Relaxed structures: amorphous In54Sn29W17 oxide

A learned potential made each cell by melting and quenching, and DFT then relaxed it at 0 K.

A cell of the glass, with its volume free (In20O68Sn10W6), relaxed in r2SCAN+rVV10:
104
Lattice="11.0799 0 0 0 11.0799 0 0 0 11.0799" pbc="T T T"
O 3.777 4.341 0.211
O 9.18 0.002 0.283
O 6.594 6.309 0.251
O 2.356 6.593 0.508
W 8.696 9.395 0.47
O 9.791 3.176 0.729
O 6.814 9.098 0.881
O 10.124 8.439 0.961
Sn 5.232 10.458 0.983
O 3.439 1.233 1.097
O 1.233 4.332 1.111
In 7.921 1.959 1.154
In 8.395 5.349 1.212
O 4.397 8.357 1.415
O 6.97 3.824 1.511
O 6.112 1.066 1.597
O 1.903 9.537 1.551
In 1.479 0.494 1.709
Sn 3.135 5.282 1.918
Sn 6.08 7.405 1.968
W 11.063 3.71 2.222
O 5.091 5.707 2.513
O 7.94 6.921 2.491
O 8.475 9.672 2.502
O 0.234 1.994 2.577
In 0.46 8.519 2.645
O 9.668 4.794 2.772
Sn 4.367 1.603 2.851
O 4.471 10.643 2.852
O 8.793 1.385 3.021
O 10.833 10.54 3.119
O 3.461 3.545 3.158
O 2.609 6.674 3.282
In 3.548 8.777 3.343
O 2.434 1.111 3.741
W 8.969 10.865 3.731
O 0.885 4.236 3.784
O 5.621 8.334 3.778
In 5.937 4.439 3.923
O 10.903 7.105 3.924
O 5.765 2.346 4.042
In 8.964 6.581 4.31
O 1.783 9.097 4.292
O 7.351 10.853 4.666
Sn 2.034 2.844 4.801
In 0.949 10.928 4.918
O 7.602 5.227 4.955
In 1.487 6.179 4.953
O 8.39 8.44 5.194
Sn 6.434 9.119 5.442
O 9.832 10.819 5.446
O 0.487 1.829 5.624
O 5.032 10.749 5.724
In 6.408 1.379 5.774
O 8.147 2.567 5.891
O 2.405 4.455 5.936
O 5.295 4.501 5.915
O 10.718 5.559 5.982
O 3.45 2.002 6.178
O 5.433 7.454 6.247
O 2.609 7.257 6.478
O 1.793 10.412 6.718
In 9.786 1.633 6.838
In 7.252 4.326 6.862
Sn 3.571 0.145 7.119
In 9.19 9.258 7.077
Sn 3.927 3.761 7.167
O 7.142 9.52 7.32
O 10.77 7.864 7.422
W 4.189 7.32 7.525
O 5.807 2.616 7.555
W 10.258 5.967 7.639
O 8.569 6.779 7.639
O 3.933 9.21 7.742
O 9.309 4.306 7.876
In 1.514 8.708 7.882
O 7.913 1.11 7.979
O 10.333 10.83 7.958
O 4.158 5.585 8.128
O 5.189 0.392 8.294
O 2.535 0.871 8.73
O 10.665 2.221 8.779
O 2.74 3.6 8.835
O 0.477 5.597 8.819
O 6.711 4.821 8.887
O 5.543 7.572 8.966
In 5.829 9.587 9.007
W 6.534 1.505 9.06
O 2.725 7.44 9.094
Sn 0.621 0.425 9.262
In 7.437 6.693 9.408
O 1.139 9.608 9.743
Sn 9.573 3.536 9.79
In 2.454 5.456 9.804
O 8.374 8.649 9.91
O 5.252 2.431 10.141
O 7.825 2.562 10.149
O 6.699 0.041 10.221
In 3.105 2.177 10.339
O 9.166 5.437 10.363
O 4.243 9.997 10.435
In 5.822 4.346 10.793
In 2.723 8.589 10.921
O 1.071 1.374 10.953

A cell of the glass, with its volume free (In18O65Sn10W6), relaxed in r2SCAN+rVV10:
99
Lattice="10.9922 0 0 0 10.9922 0 0 0 10.9922" pbc="T T T"
O 1.973 6.423 0.005
Sn 10.92 10.221 0.121
O 5.161 3.207 0.232
O 3.016 8.735 0.418
O 2.32 1.747 0.727
O 10.669 1.04 0.93
O 9.312 9.287 0.939
Sn 9.127 2.298 1.231
In 6.022 10.775 1.216
O 10.545 3.89 1.346
In 6.382 4.676 1.286
O 5.388 6.479 1.321
O 6.791 8.863 1.653
O 2.458 4.287 1.777
O 7.756 0.756 1.862
In 3.85 2.636 1.931
O 0.942 10.011 1.885
O 7.74 3.454 2.237
O 8.661 6.903 2.324
W 8.509 8.612 2.409
W 0.846 4.42 2.482
In 2.526 9.036 2.597
O 4.508 9.803 2.668
O 5.12 3.978 2.825
In 0.598 0.873 2.908
O 5.359 1.257 2.889
In 5.399 7.844 2.961
O 2.655 1.347 3.148
O 9.63 1.972 3.208
O 0.771 6.041 3.278
O 3.3 7.263 3.266
Sn 7.245 1.884 3.489
O 9.816 9.176 3.562
O 0.883 3.24 3.806
O 6.266 6.267 4.015
Sn 3.996 0.316 4.205
O 7.26 8.806 4.177
Sn 5.432 4.582 4.662
O 2.653 9.897 4.677
O 0.058 0.271 4.848
Sn 2.251 6.456 4.79
O 8.03 0.782 4.97
O 3.497 4.787 4.954
O 6.502 2.952 5.109
In 9.937 2.101 5.259
Sn 10.621 9.356 5.341
O 1.047 7.959 5.48
O 5.35 10.712 5.544
O 9.134 4.024 5.649
In 7.378 6.99 5.612
O 9.381 7.261 5.723
O 3.635 1.656 5.764
Sn 7.234 10.122 5.821
O 1.227 5.127 5.922
In 2.344 3.29 6.048
O 3.567 7.323 6.177
In 10.316 5.582 6.394
O 6.215 5.299 6.506
O 0.582 2.368 6.596
O 9.1 9.821 6.606
In 2.551 9.121 6.664
O 6.625 8.429 6.908
In 7.567 3.514 6.958
O 0.593 9.934 7.234
In 4.873 0.955 7.287
O 3.913 3.851 7.47
In 4.221 5.909 7.453
O 8.908 1.839 7.56
O 6.772 10.952 7.74
In 10.875 0.898 7.842
O 3.779 10.196 8.071
O 8.669 4.989 8.19
O 10.588 6.849 8.168
In 9.938 8.895 8.324
O 6.232 2.49 8.36
O 2.071 5.838 8.351
O 3.551 1.673 8.929
O 2.294 8.285 8.876
In 6.556 9.075 8.905
Sn 7.895 1.055 9.161
Sn 4.695 3.528 9.315
O 8.294 7.752 9.288
O 0.425 2.182 9.434
O 4.959 5.549 9.382
W 1.167 6.874 9.45
O 9.742 10.806 9.36
W 8.923 6.031 9.631
O 4.812 8.396 9.704
W 3.344 9.793 9.934
W 2.104 2.13 10.008
O 2.632 3.824 10.021
O 1.737 10.82 9.988
O 0.095 8.492 10.093
O 7.027 10.607 10.291
O 8.35 2.494 10.423
O 10.544 5.812 10.371
O 7.791 5.4 10.811
O 4.399 10.942 10.8
In 4.052 6.769 10.865

A cell of the glass, with its volume free (In20O68Sn10W6), relaxed in r2SCAN+rVV10:
104
Lattice="11.2036 0 0 0 11.2036 0 0 0 11.2036" pbc="T T T"
Sn 2.022 5.189 0.126
O 11.054 4.874 0.244
O 9.116 10.801 0.203
O 4.005 5.746 0.328
In 2.406 9.605 0.408
In 2.438 2.016 0.471
Sn 4.801 7.636 0.457
O 1.316 7.047 0.711
O 9.262 7.932 0.807
O 6.698 4.605 1.214
O 9.075 3.228 1.345
O 5.408 9.573 1.252
O 2.74 0.234 1.394
O 0.556 2.667 1.592
O 2.85 3.87 1.637
Sn 7.144 2.649 1.675
In 7.652 6.512 1.661
O 3.265 8.215 1.821
O 0.755 9.565 1.842
Sn 4.773 4.749 1.942
In 9.834 9.782 1.95
O 6.966 0.537 1.973
W 10.563 3.889 2.156
O 5.563 6.794 2.168
O 5.189 2.791 2.352
O 9.391 5.598 2.418
O 7.821 9.259 2.614
W 6.322 10.234 2.645
In 1.053 7.501 2.72
O 0.675 5.186 2.921
In 1.85 10.921 3.216
O 7.478 2.601 3.632
O 10.425 8.3 3.602
O 9.618 11.138 3.585
In 2.109 3.716 3.71
O 3.816 5.363 3.673
In 4.001 7.66 3.699
O 10.283 3.221 3.826
O 1.81 1.61 3.963
O 7.463 6.698 4.008
O 5.497 0.109 4.064
O 5.789 8.871 4.106
In 9.569 6.528 4.244
O 3.251 9.746 4.377
In 5.589 2.254 4.539
O 2.025 7.338 4.512
In 8.857 1.617 4.753
O 0.749 10.293 4.884
O 3.749 3.133 5.061
Sn 10.028 9.837 5.113
O 5.085 6.916 5.405
W 6.865 7.672 5.462
O 8.619 8.388 5.528
O 1.343 3.642 5.747
Sn 4.348 5.009 5.69
Sn 4.708 10.181 5.694
O 6.084 4.115 5.794
In 2.059 1.589 6.005
In 1.819 8.841 5.972
O 6.738 1.398 6.14
O 10.255 6.126 6.1
O 8.928 3.095 6.216
In 10.643 4.088 6.196
O 9.008 11.199 6.187
O 6.482 9.46 6.432
O 3.898 0.621 6.508
O 7.158 6.494 6.766
O 3.766 8.775 6.878
O 10.748 9.112 6.904
O 3.088 5.663 7.076
In 7.177 3.227 7.338
O 1.275 11.156 7.331
Sn 7.368 11.119 7.386
In 9.812 7.429 7.698
O 2.76 2.345 7.829
O 1.544 8.393 8.072
O 11.172 3.965 8.185
O 5.491 -0.001 8.279
In 1.999 4.255 8.258
W 4.297 1.371 8.437
O 8.089 1.591 8.469
O 5.358 2.775 8.484
Sn 3.292 7.422 8.465
O 7.946 8.002 8.536
W 0.402 10.142 8.552
O 5.02 6.493 8.838
O 10.257 0.03 8.914
O 7.684 4.502 8.963
Sn 6.942 6.352 8.974
O 7.788 10.562 9.29
O 9.633 6.157 9.383
O 1.999 6.067 9.463
O 10.492 8.674 9.51
In 9.842 4.136 9.728
O 1.396 10.41 10.023
W 8.705 0.965 10.131
O 3.704 1.105 10.094
O 10.023 2.165 10.323
O 2.15 3.495 10.285
O 3.68 8.515 10.254
In 8.418 8.926 10.338
In 10.804 7.024 10.825
O 6.766 7.302 10.933
O 7.382 1.82 11.022
